Relaxed structures from a DFT study of a regular Si-Si bond near the interface of SiO2 on Si0.5Ge0.5(001) strained to Si

They can include metastable forms and reference structures, such as a clean host or a free molecule. Learned potentials proposed many of the starting structures, and made any amorphous part.

A reaction's end (Ge44H8O70Si89), relaxed in r2SCAN:
211
Lattice="10.8886 0 0 0 10.8886 0 0.5626 0.159 30.5215" pbc="T T T"
O 2.873 8.154 0.133
O 8.386 2.663 0.247
Si 4.4 4.14 0.624
Si 1.701 7.08 0.584
Si 3.946 9.315 0.622
Si 1.326 1.229 0.698
Si 9.148 9.095 0.744
Si 7.291 1.536 0.754
Si 9.454 3.777 0.838
Si 7.509 7.343 0.757
Si 2.808 5.39 1.866
Ge 5.63 8.225 1.939
Ge 5.728 2.795 2.04
Si 8.32 5.491 1.993
Ge 0.149 8.226 1.961
Si 2.823 10.875 1.997
Si 8.289 10.817 2.11
Ge 0.115 2.626 2.168
Ge 4.213 6.763 3.303
Ge 4.228 1.386 3.355
Si 1.541 4.078 3.389
Ge 9.722 6.787 3.425
Si 1.501 9.551 3.425
Si 7.027 4.156 3.467
Si 6.89 9.55 3.478
Ge 9.628 1.262 3.554
Si 2.888 8.177 4.74
Si 2.899 2.765 4.784
Ge 0.182 5.393 4.846
Ge 5.566 5.434 4.827
Si 8.317 8.191 4.79
Si 8.331 2.764 4.85
Ge 0.158 10.81 4.923
Ge 5.545 10.897 4.864
Ge 1.559 1.385 6.22
Ge 6.973 1.396 6.243
Si 4.204 4.086 6.232
Ge 1.579 6.816 6.208
Ge 6.984 6.825 6.218
Si 4.17 9.513 6.215
Si 9.674 4.068 6.254
Si 9.625 9.486 6.265
Si 2.882 5.427 7.638
Si 8.31 5.411 7.615
Ge 0.162 8.171 7.635
Ge 5.59 8.214 7.633
Si 2.858 10.863 7.621
Si 8.307 10.87 7.635
Ge 0.173 2.748 7.663
Ge 5.596 2.777 7.652
Ge 4.189 1.374 9.019
Ge 9.657 6.773 9.027
Si 1.536 9.529 9.03
Si 6.968 9.555 9.043
Ge 9.647 1.355 9.062
Si 1.56 4.09 9.053
Si 6.993 4.1 9.055
Ge 4.218 6.807 9.061
Ge 11.046 5.396 10.447
Si 2.873 8.217 10.447
Si 8.309 8.175 10.394
Ge 5.573 10.902 10.43
Si 2.903 2.771 10.459
Si 8.312 2.76 10.467
Ge 5.612 5.413 10.478
Ge 11.056 10.848 10.453
Ge 1.583 1.357 11.845
Ge 1.556 6.787 11.842
Si 9.631 9.494 11.789
Si 4.207 9.577 11.84
Ge 6.911 1.42 11.872
Si 4.234 4.09 11.905
Si 9.667 4.084 11.871
Ge 7.003 6.825 11.868
Si 8.233 10.798 13.124
Ge 11.092 2.749 13.235
Ge 10.977 8.134 13.201
Ge 5.606 8.264 13.217
Si 8.338 5.427 13.281
Si 2.93 5.463 13.288
Si 2.942 10.925 13.302
Ge 5.547 2.772 13.413
Ge 9.524 1.331 14.45
Si 1.568 9.427 14.495
Si 1.62 4.067 14.641
Si 7.007 4.167 14.74
Ge 9.671 6.775 14.744
Ge 4.251 6.942 14.694
Si 6.933 9.601 14.655
Ge 4.243 1.318 14.919
Si 11.084 10.895 15.566
Si 8.328 2.676 15.992
Si 8.216 8.193 16.021
Ge 11.122 5.349 16.058
Ge 5.779 5.713 16.123
Si 2.814 8.278 16.1
Si 3.025 2.967 16.223
Ge 5.548 10.649 16.294
O 1.06 0.959 16.529
H 10.55 10.009 16.799
Si 10.043 3.624 17.246
Si 7.219 1.13 17.356
Si 4.188 4.606 17.36
Si 1.768 6.574 17.356
Si 9.189 9.601 17.519
Si 0.769 2.034 17.725
O 2.261 2.686 17.715
H 3.387 0.224 17.796
Ge 6.865 7.209 17.762
O 3.022 5.65 17.887
Si 3.487 9.639 17.914
O 8.423 10.967 17.892
H 9.621 4.044 18.592
O 6.738 1.999 18.666
O 4.945 3.977 18.657
O 0.984 7.098 18.7
O 9.833 8.883 18.812
Si 5.306 8.627 18.916
O 11.183 1.187 19.017
O 2.309 9.491 19.1
Si 6.268 3.381 19.362
O 7.482 4.467 19.381
O 9.52 6.346 19.52
Si 10.561 7.584 19.497
H 2.219 8.619 19.498
Si 7.921 6.015 19.654
O 6.023 9.852 19.781
O 4.85 7.527 20.088
Si 10.914 1.224 20.611
O 5.844 3.084 20.877
O 9.323 1.176 20.986
O 11.049 8.097 20.951
O 0.671 2.602 21.13
O 7.656 6.313 21.239
O 4.638 0.778 21.288
Si 5.657 10.416 21.262
O 0.675 10.774 21.259
O 3.253 2.969 21.51
Si 4.706 2.331 21.737
Si 4.592 7.677 21.682
O 1.591 4.973 21.877
Si 10.919 9.426 21.883
O 7.031 10.938 21.915
Si 1.77 3.349 22.041
O 3.052 7.267 21.98
Si 8.603 0.254 22.124
O 4.947 9.21 22.09
O 9.331 9.692 22.109
O 5.508 6.693 22.573
Si 7.001 6.101 22.709
Si 2.337 6.07 22.806
O 6.982 4.537 23.146
O 5.201 2.513 23.271
O 0.765 9.159 23.287
O 1.485 2.836 23.544
O 8.804 0.947 23.565
O 3.47 5.23 23.604
O 1.35 6.69 23.919
O 7.753 6.94 23.872
Si 6.203 3.477 24.104
H 1.941 3.239 24.29
Si 0.68 8.055 24.459
O 10.046 7.729 24.804
O 7.217 2.536 24.937
Si 8.12 1.193 25
Si 3.923 5.108 25.141
O 5.338 4.34 25.168
Si 8.603 7.196 25.223
O 7.22 10.781 25.412
O 2.746 4.203 25.804
O 4.054 6.564 25.817
O 1.404 8.615 25.772
O 9.331 1.434 26.043
O 8.736 5.789 26.032
O 7.962 8.339 26.185
O 5.448 8.825 26.193
Si 6.897 9.541 26.413
H 2.85 10.603 26.377
O 0.782 2.671 26.669
Si 4.562 7.655 26.903
Si 2.17 9.431 26.937
Si 2.058 3.555 27.114
Si 10.179 2.225 27.159
O 9.389 3.602 27.514
Si 8.998 5.18 27.509
O 3.275 8.393 27.557
O 3.158 2.617 27.83
O 5.325 4.159 27.918
O 6.931 10.166 27.915
O 5.442 6.838 28.003
O 1.657 4.766 28.096
O 1.108 9.936 28.054
O 5.417 1.457 28.247
O 10.218 6.033 28.189
O 10.378 1.177 28.386
O 7.636 5.356 28.358
Si 4.605 2.827 28.516
Si 6.048 5.456 28.596
Si 6.185 0.23 28.99
Si 0.611 5.533 29.055
Si 11.042 10.749 29.076
O 9.927 9.735 29.686
O 1.429 6.728 29.776
H 7.769 7.277 29.848
O 5.117 10.217 29.814
O 7.274 0.909 29.966
O 4.449 3.13 30.102
O 10.932 4.474 30.125
H 2.45 2.285 30.211
O 5.759 5.396 30.199
O 0.977 0.307 30.39

A reaction's end (Ge44H8O70Si89), relaxed in r2SCAN:
211
Lattice="10.8886 0 0 0 10.8886 0 0.5626 0.159 30.5215" pbc="T T T"
O 2.877 8.163 0.129
O 8.388 2.671 0.248
Si 4.405 4.15 0.62
Si 1.705 7.09 0.584
Si 3.95 9.323 0.62
Si 1.329 1.235 0.697
Si 9.152 9.099 0.747
Si 7.293 1.542 0.752
Si 9.453 3.785 0.844
Si 7.513 7.348 0.76
Si 2.812 5.399 1.863
Ge 5.633 8.232 1.938
Ge 5.732 2.803 2.037
Si 8.323 5.497 2
Ge 0.154 8.234 1.964
Si 2.827 10.881 1.996
Si 8.292 10.824 2.109
Ge 0.12 2.633 2.167
Ge 4.218 6.769 3.301
Ge 4.233 1.393 3.352
Si 1.548 4.085 3.387
Ge 9.729 6.794 3.427
Si 1.508 9.559 3.426
Si 7.03 4.161 3.469
Si 6.894 9.556 3.478
Ge 9.632 1.27 3.551
Si 2.895 8.183 4.741
Si 2.906 2.773 4.782
Ge 0.192 5.401 4.846
Ge 5.571 5.441 4.826
Si 8.323 8.198 4.79
Si 8.338 2.771 4.852
Ge 0.163 10.82 4.92
Ge 5.551 10.905 4.863
Ge 1.566 1.392 6.217
Ge 6.981 1.4 6.244
Si 4.212 4.092 6.231
Ge 1.588 6.821 6.212
Ge 6.991 6.83 6.218
Si 4.179 9.519 6.215
Si 9.684 4.076 6.254
Si 9.633 9.494 6.262
Ge 5.603 2.783 7.649
Si 2.894 5.432 7.641
Si 8.322 5.42 7.616
Ge 0.169 8.181 7.632
Ge 5.602 8.223 7.633
Si 2.861 10.866 7.617
Si 8.317 10.874 7.636
Ge 0.185 2.759 7.662
Ge 4.19 1.377 9.008
Ge 9.663 6.792 9.026
Si 1.541 9.534 9.034
Si 6.983 9.56 9.048
Ge 9.661 1.362 9.057
Si 1.57 4.099 9.056
Si 7.006 4.104 9.05
Ge 4.229 6.818 9.06
Ge 11.061 5.425 10.44
Si 8.322 8.186 10.414
Ge 5.571 10.903 10.417
Si 2.915 2.771 10.455
Si 8.328 2.764 10.463
Ge 5.637 5.429 10.467
Si 2.878 8.22 10.452
Ge 11.063 10.857 10.458
Si 9.689 4.102 11.849
Si 9.657 9.5 11.815
Si 4.236 9.562 11.837
Ge 1.599 1.353 11.852
Ge 6.919 1.408 11.851
Si 4.244 4.112 11.875
Ge 1.581 6.782 11.86
Ge 7.019 6.827 11.884
Si 8.229 10.8 13.137
Ge 11.112 2.783 13.214
Ge 5.536 8.172 13.241
Ge 11.023 8.151 13.232
Si 8.37 5.428 13.284
Si 2.999 5.491 13.294
Si 2.953 10.892 13.298
Ge 5.594 2.824 13.359
Ge 9.486 1.418 14.41
Si 1.654 4.092 14.612
Si 1.58 9.458 14.566
Si 6.943 9.502 14.619
Ge 9.697 6.787 14.749
Ge 4.221 1.414 14.814
Si 7.002 4.212 14.75
Ge 4.03 7.102 14.808
Si 11.034 0.09 15.479
Si 8.366 2.756 16.015
Ge 0.331 5.418 16.043
Ge 5.718 5.784 16.033
Si 8.209 8.137 16.069
Ge 5.726 10.905 16.096
Si 3.034 2.993 16.215
O 0.996 1.01 16.498
H 10.384 10.078 16.637
Si 2.35 8.68 16.656
Si 10.096 3.722 17.239
Si 4.247 4.607 17.331
Si 7.344 1.177 17.407
Si 1.822 6.567 17.493
Si 9.207 9.547 17.544
Si 4.189 9.788 17.48
Si 0.763 2.082 17.706
O 2.287 2.655 17.702
Ge 6.91 7.07 17.791
O 1.338 9.392 17.84
O 3.096 5.633 17.918
O 8.439 10.923 17.93
H 1.508 10.303 18.098
H 3.611 10.912 18.288
O 5.039 3.955 18.598
H 9.671 4.135 18.584
O 6.778 1.942 18.732
O 9.793 8.782 18.837
O 0.988 6.893 18.858
O 11.211 1.192 18.996
Si 5.437 8.542 18.952
Si 6.297 3.345 19.39
O 7.548 4.377 19.473
O 9.531 6.292 19.634
Si 10.581 7.524 19.557
Si 7.949 5.941 19.703
O 6.116 9.764 19.846
O 4.765 7.532 20.073
Si 10.908 1.208 20.593
O 5.795 3.068 20.882
O 9.319 1.146 20.97
O 11.037 8.083 21.003
O 0.646 2.579 21.139
O 0.688 10.741 21.197
O 4.655 0.735 21.268
O 7.603 6.299 21.257
Si 5.681 10.376 21.29
O 3.219 2.901 21.525
Si 4.683 2.285 21.742
Si 4.539 7.662 21.679
O 1.575 4.944 21.874
Si 10.932 9.423 21.901
O 3.004 7.263 21.989
O 7.033 10.921 21.968
Si 8.609 0.258 22.145
Si 1.746 3.324 22.053
O 4.929 9.184 22.102
O 9.354 9.71 22.158
O 5.449 6.66 22.553
Si 6.942 6.078 22.719
Si 2.297 6.056 22.804
O 6.935 4.511 23.146
O 5.179 2.467 23.276
O 0.794 9.182 23.304
O 8.81 0.993 23.565
O 1.451 2.822 23.557
O 3.431 5.222 23.605
O 1.3 6.676 23.908
O 7.669 6.92 23.896
Si 6.166 3.449 24.109
H 1.894 3.237 24.305
Si 0.643 8.049 24.448
O 9.985 7.75 24.713
Si 8.115 1.2 25.005
O 7.188 2.527 24.951
Si 3.894 5.107 25.139
O 5.295 4.314 25.164
Si 8.574 7.195 25.208
O 7.233 10.77 25.397
O 2.713 4.217 25.81
O 4.05 6.567 25.802
O 1.325 8.559 25.805
O 8.758 5.795 26.02
O 9.319 1.445 26.053
O 7.953 8.332 26.191
O 5.442 8.833 26.187
H 2.791 10.566 26.295
Si 6.894 9.541 26.409
O 0.772 2.673 26.683
Si 4.551 7.661 26.89
Si 2.131 9.413 26.917
Si 2.047 3.56 27.125
Si 10.168 2.233 27.171
O 9.382 3.614 27.521
Si 9 5.194 27.505
O 3.258 8.398 27.533
O 3.16 2.624 27.826
O 5.327 4.166 27.912
O 6.929 10.177 27.906
O 5.425 6.846 27.996
O 1.105 9.953 28.049
O 1.654 4.768 28.111
O 5.418 1.466 28.244
O 10.219 6.044 28.189
O 7.631 5.382 28.337
O 10.364 1.183 28.396
Si 4.606 2.836 28.512
Si 6.043 5.468 28.588
Si 6.186 0.239 28.986
Si 0.608 5.545 29.062
Si 11.038 10.756 29.079
O 9.929 9.736 29.688
O 1.429 6.742 29.776
O 5.121 10.224 29.811
H 7.777 7.279 29.85
O 7.278 0.917 29.961
O 4.45 3.141 30.098
O 10.926 4.491 30.131
H 2.454 2.288 30.208
O 5.762 5.405 30.191
O 0.978 0.314 30.39

A reaction's end (Ge44H8O70Si89), relaxed in r2SCAN:
211
Lattice="10.8886 0 0 0 10.8886 0 0.5626 0.159 30.5215" pbc="T T T"
O 2.878 8.148 0.12
O 8.397 2.656 0.244
Si 4.417 4.137 0.623
Si 1.704 7.075 0.57
Si 3.951 9.31 0.606
Si 1.325 1.246 0.695
Si 7.516 7.34 0.745
Si 9.155 9.092 0.732
Si 7.301 1.532 0.756
Si 9.46 3.775 0.832
Si 2.814 5.386 1.853
Ge 0.156 8.223 1.949
Ge 5.636 8.222 1.927
Ge 5.742 2.792 2.039
Si 8.327 5.489 1.985
Si 2.826 10.873 1.975
Si 8.3 10.81 2.106
Ge 0.123 2.633 2.171
Ge 4.232 1.38 3.339
Ge 4.225 6.754 3.289
Si 1.552 4.08 3.387
Ge 9.73 6.784 3.415
Si 1.516 9.546 3.406
Ge 9.642 1.253 3.548
Si 7.042 4.15 3.463
Si 6.896 9.544 3.47
Si 2.898 8.169 4.722
Si 2.909 2.759 4.774
Si 8.344 2.755 4.843
Ge 0.189 5.392 4.841
Ge 5.578 5.427 4.816
Si 8.326 8.186 4.781
Ge 0.178 10.799 4.909
Ge 5.547 10.892 4.852
Ge 1.573 1.375 6.21
Ge 6.98 1.387 6.23
Si 4.217 4.078 6.221
Si 9.684 4.059 6.246
Ge 1.59 6.815 6.196
Ge 6.996 6.815 6.209
Si 4.175 9.502 6.201
Si 9.646 9.477 6.25
Ge 5.607 2.769 7.643
Si 2.893 5.424 7.62
Si 8.32 5.398 7.61
Ge 0.169 8.157 7.631
Ge 5.601 8.208 7.615
Si 2.862 10.844 7.613
Si 8.329 10.864 7.611
Ge 0.185 2.737 7.65
Ge 4.211 1.343 8.998
Si 1.576 4.081 9.029
Ge 9.678 6.743 9.025
Ge 4.224 6.807 9.043
Si 1.526 9.524 9.031
Si 7.01 9.53 9.01
Ge 9.648 1.356 9.051
Si 7 4.093 9.054
Si 2.914 2.747 10.414
Si 8.324 8.142 10.385
Si 2.876 8.209 10.433
Ge 5.644 10.891 10.386
Si 8.331 2.768 10.472
Ge 5.615 5.418 10.466
Ge 11.06 5.358 10.452
Ge 11.026 10.836 10.454
Ge 1.556 1.379 11.799
Ge 1.56 6.77 11.831
Si 9.604 9.469 11.803
Si 4.272 9.569 11.764
Ge 6.951 1.404 11.87
Si 4.239 4.061 11.857
Si 9.683 4.066 11.912
Ge 7.029 6.793 11.877
Si 3.007 0.073 13.139
Si 2.912 5.388 13.245
Ge 10.981 8.119 13.195
Ge 5.6 8.226 13.192
Si 8.225 10.781 13.173
Ge 11.061 2.684 13.286
Si 8.359 5.417 13.337
Ge 5.605 2.809 13.366
Si 1.703 9.456 14.287
Ge 9.627 1.153 14.551
Ge 4.317 6.781 14.608
Si 1.553 4.092 14.655
Si 6.869 9.565 14.675
Ge 4.146 1.456 14.776
Si 7.074 4.08 14.808
Ge 9.606 6.856 14.809
Si 0.366 10.685 15.638
Si 2.816 8.125 15.862
Si 8.364 2.499 16.066
Ge 11.048 5.356 16.11
Ge 5.487 10.889 16.135
Si 3.011 3.052 16.212
Ge 5.848 5.675 16.157
Si 8.226 8.367 16.155
H 11.101 8.528 16.355
O 1.159 0.872 16.546
O 10.963 9.409 16.731
Si 10.066 3.529 17.288
Si 1.732 6.626 17.349
Si 3.903 9.545 17.323
H 9.869 0.266 17.365
Si 4.175 4.683 17.395
Si 7.087 1.097 17.514
Si 0.845 1.954 17.722
O 2.314 2.663 17.699
Si 9.191 9.871 17.673
Ge 6.921 7.206 17.793
O 2.996 5.732 17.892
H 2.95 10.463 18.002
O 7.847 10.72 18.214
O 0.969 7.356 18.599
O 6.551 2.094 18.682
H 9.651 3.917 18.651
O 4.878 4.132 18.756
Si 5.251 8.526 18.894
O 9.707 8.994 18.976
O 0.493 1.179 19.094
Si 6.194 3.479 19.424
O 7.474 4.49 19.427
O 9.586 6.372 19.484
Si 10.546 7.696 19.494
Si 7.99 6.03 19.661
O 5.732 9.857 19.733
O 4.708 7.488 20.055
Si 10.979 1.173 20.655
O 9.371 1.069 20.93
O 5.793 3.136 20.935
O 11.074 8.078 20.979
O 0.637 2.554 21.263
O 7.741 6.339 21.251
Si 5.607 10.368 21.26
O 0.753 10.719 21.289
O 4.666 0.777 21.409
O 3.228 2.918 21.603
Si 4.545 7.629 21.668
Si 4.705 2.339 21.82
O 7.075 10.773 21.772
O 1.573 4.929 21.949
Si 10.979 9.385 21.936
O 3.022 7.231 22.034
Si 8.613 0.192 22.081
Si 1.752 3.311 22.141
O 4.928 9.15 22.098
O 9.407 9.677 22.22
O 5.51 6.623 22.477
Si 7.02 6.101 22.688
Si 2.332 6.027 22.862
O 7.036 4.541 23.147
O 5.231 2.539 23.34
O 0.849 9.104 23.327
O 8.694 0.993 23.479
O 3.495 5.2 23.63
O 1.486 2.823 23.655
O 7.691 6.97 23.881
O 1.366 6.63 24.003
Si 6.253 3.514 24.137
H 1.979 3.223 24.379
Si 0.686 8.006 24.498
O 10.028 7.702 24.746
Si 8.128 1.209 24.969
O 7.253 2.572 24.986
O 5.405 4.407 25.19
Si 3.96 5.117 25.165
Si 8.588 7.2 25.208
O 7.239 10.797 25.405
O 2.811 4.188 25.842
O 4.056 6.587 25.817
O 1.343 8.55 25.853
O 9.396 1.423 25.954
O 8.717 5.792 26.015
O 7.989 8.357 26.181
O 5.472 8.836 26.194
H 2.812 10.565 26.308
Si 6.92 9.555 26.407
O 0.809 2.673 26.667
Si 4.583 7.669 26.904
Si 2.163 9.415 26.945
Si 10.196 2.214 27.109
Si 2.084 3.546 27.132
O 9.387 3.583 27.458
Si 8.998 5.162 27.481
O 3.301 8.412 27.562
O 3.163 2.592 27.86
O 5.316 4.157 27.919
O 6.959 10.174 27.911
O 5.463 6.837 27.994
O 1.678 4.761 28.105
O 1.147 9.956 28.084
O 5.439 1.455 28.242
O 10.225 6.006 28.159
O 10.361 1.161 28.338
O 7.644 5.328 28.346
Si 4.618 2.816 28.524
Si 6.057 5.449 28.589
Si 6.201 0.227 28.986
Si 0.614 5.526 29.044
Si 11.039 10.762 29.069
O 9.932 9.735 29.674
O 1.421 6.729 29.766
H 7.779 7.267 29.836
O 5.13 10.205 29.797
O 7.282 0.902 29.973
O 4.476 3.113 30.112
O 10.931 4.47 30.114
H 2.457 2.301 30.213
O 5.77 5.392 30.192
O 0.938 0.356 30.391

A reaction's end (Ge44H8O70Si89), relaxed in r2SCAN:
211
Lattice="10.8886 0 0 0 10.8886 0 0.5626 0.159 30.5215" pbc="T T T"
O 2.866 8.151 0.134
O 8.381 2.66 0.251
Si 4.397 4.137 0.635
Si 1.694 7.077 0.587
Si 3.938 9.312 0.624
Si 1.319 1.232 0.708
Si 9.14 9.094 0.746
Si 7.285 1.535 0.762
Si 9.45 3.774 0.84
Si 7.502 7.341 0.757
Si 2.8 5.387 1.869
Ge 5.623 8.222 1.94
Ge 5.724 2.792 2.049
Si 8.315 5.489 1.993
Ge 0.141 8.224 1.963
Si 2.814 10.871 2.001
Si 8.281 10.813 2.115
Ge 0.108 2.625 2.176
Ge 4.207 6.758 3.304
Ge 4.221 1.382 3.358
Si 1.534 4.077 3.395
Ge 9.715 6.785 3.426
Si 1.493 9.547 3.428
Si 7.024 4.154 3.472
Si 6.881 9.546 3.481
Ge 9.621 1.257 3.558
Si 2.88 8.17 4.74
Si 2.892 2.76 4.787
Ge 5.559 5.429 4.83
Si 8.309 8.187 4.792
Si 8.325 2.759 4.853
Ge 0.174 5.391 4.85
Ge 0.149 10.804 4.928
Ge 5.536 10.893 4.868
Ge 1.552 1.379 6.223
Ge 6.966 1.39 6.245
Si 4.198 4.08 6.235
Ge 1.572 6.813 6.212
Ge 6.977 6.821 6.22
Si 4.159 9.506 6.215
Si 9.667 4.062 6.256
Si 9.614 9.48 6.27
Si 2.873 5.42 7.64
Si 8.305 5.405 7.616
Ge 0.153 8.166 7.639
Ge 5.581 8.211 7.631
Si 2.845 10.85 7.623
Si 8.294 10.863 7.641
Ge 0.165 2.741 7.664
Ge 5.589 2.77 7.654
Ge 4.185 1.355 9.012
Ge 9.653 6.763 9.028
Si 1.517 9.526 9.041
Ge 9.639 1.347 9.062
Si 1.551 4.081 9.053
Si 6.989 4.093 9.055
Ge 4.209 6.807 9.057
Si 6.953 9.548 9.05
Si 2.893 2.745 10.443
Si 2.86 8.209 10.448
Si 8.306 8.169 10.39
Ge 5.556 10.891 10.446
Si 8.31 2.755 10.468
Ge 5.609 5.417 10.467
Ge 11.038 5.384 10.453
Ge 11.036 10.845 10.469
Ge 1.545 6.782 11.845
Si 9.61 9.482 11.805
Ge 1.568 1.361 11.852
Ge 6.917 1.406 11.87
Si 4.227 4.073 11.863
Si 9.667 4.068 11.881
Ge 7.011 6.816 11.863
Si 4.174 9.572 11.854
Ge 10.968 8.124 13.209
Ge 5.588 8.242 13.195
Si 8.235 10.807 13.154
Ge 11.077 2.732 13.261
Si 2.917 5.415 13.252
Si 8.345 5.419 13.283
Si 2.873 10.893 13.32
Ge 5.565 2.799 13.372
Ge 9.609 1.251 14.491
Ge 4.272 6.849 14.627
Si 1.469 9.45 14.557
Si 6.938 9.536 14.644
Si 1.601 4.078 14.654
Si 7.021 4.156 14.741
Ge 4.184 1.395 14.824
Ge 9.649 6.782 14.754
Si 10.936 10.726 15.853
Si 8.38 2.664 15.953
Si 2.818 8.179 15.971
Ge 11.136 5.393 16.09
Ge 5.82 5.715 16.13
Si 8.265 8.229 16.072
Ge 5.65 10.874 16.143
Si 3.028 2.995 16.223
O 1.063 0.901 16.577
Si 10.074 3.622 17.241
Si 4.008 9.625 17.34
Si 9.433 9.755 17.348
Si 7.32 1.169 17.401
Si 4.233 4.606 17.365
Si 1.834 6.592 17.394
Si 0.796 2.017 17.719
O 2.294 2.661 17.712
Ge 6.935 7.206 17.78
O 3.069 5.644 17.915
H 3.112 10.676 17.877
O 8.421 10.937 17.906
H 9.63 4.015 18.59
O 6.805 2.013 18.701
O 5.002 3.975 18.655
O 1.115 7.207 18.732
O 9.995 8.961 18.677
Si 5.33 8.583 18.918
O 11.224 1.219 19.056
Si 6.315 3.394 19.389
O 7.531 4.476 19.439
Si 10.623 7.67 19.431
O 9.591 6.415 19.473
Si 8.001 6.032 19.656
O 5.936 9.873 19.757
O 4.863 7.496 20.07
H 2.328 8.667 20.245
O 2.904 9.436 20.175
H 2.381 10.176 20.507
Si 10.899 1.284 20.632
O 5.848 3.057 20.885
O 11.051 8.174 20.919
O 9.313 1.228 20.99
O 0.661 2.644 21.173
O 4.589 0.763 21.348
O 7.761 6.329 21.251
Si 5.626 10.413 21.258
O 0.664 10.816 21.275
O 3.255 2.98 21.52
Si 4.625 7.668 21.67
Si 4.704 2.33 21.757
O 7.008 10.997 21.846
O 1.603 4.997 21.902
Si 10.876 9.46 21.89
O 3.088 7.268 22.005
Si 8.568 0.298 22.104
Si 1.783 3.377 22.069
O 5.064 9.164 22.13
O 9.294 9.734 22.085
O 5.537 6.63 22.509
Si 7.044 6.092 22.691
Si 2.357 6.087 22.832
O 7.031 4.527 23.14
O 5.204 2.538 23.286
O 0.722 9.183 23.288
O 8.767 0.965 23.555
O 1.509 2.854 23.57
O 3.475 5.234 23.63
O 1.366 6.726 23.927
O 7.748 6.946 23.877
Si 6.225 3.496 24.108
H 1.982 3.241 24.314
Si 0.672 8.079 24.466
O 10.044 7.73 24.815
Si 8.111 1.199 25.007
O 7.215 2.545 24.959
O 5.373 4.379 25.167
Si 3.941 5.112 25.162
Si 8.597 7.199 25.229
O 7.216 10.785 25.418
O 2.78 4.184 25.823
O 4.045 6.569 25.836
O 1.4 8.659 25.766
O 9.339 1.431 26.032
O 8.729 5.791 26.035
O 7.956 8.343 26.188
O 5.442 8.831 26.206
Si 6.892 9.545 26.421
H 2.859 10.624 26.403
O 0.782 2.673 26.668
Si 4.556 7.662 26.919
Si 2.169 9.451 26.947
Si 2.059 3.552 27.124
Si 10.178 2.225 27.154
O 9.383 3.6 27.506
Si 8.988 5.177 27.511
O 3.264 8.401 27.563
O 3.143 2.608 27.858
O 5.301 4.163 27.924
O 6.93 10.17 27.922
O 5.434 6.843 28.018
O 1.647 4.773 28.088
O 1.103 9.945 28.063
O 5.413 1.459 28.249
O 10.205 6.029 28.197
O 10.369 1.18 28.384
O 7.622 5.346 28.354
Si 4.596 2.824 28.528
Si 6.035 5.454 28.603
Si 6.178 0.232 28.996
Si 0.603 5.529 29.058
Si 11.032 10.756 29.083
O 9.918 9.739 29.689
O 1.42 6.724 29.779
H 7.763 7.273 29.848
O 5.108 10.216 29.815
O 7.264 0.91 29.974
O 4.452 3.122 30.115
O 10.931 4.463 30.124
H 2.447 2.289 30.225
O 5.755 5.391 30.206
O 0.964 0.318 30.396
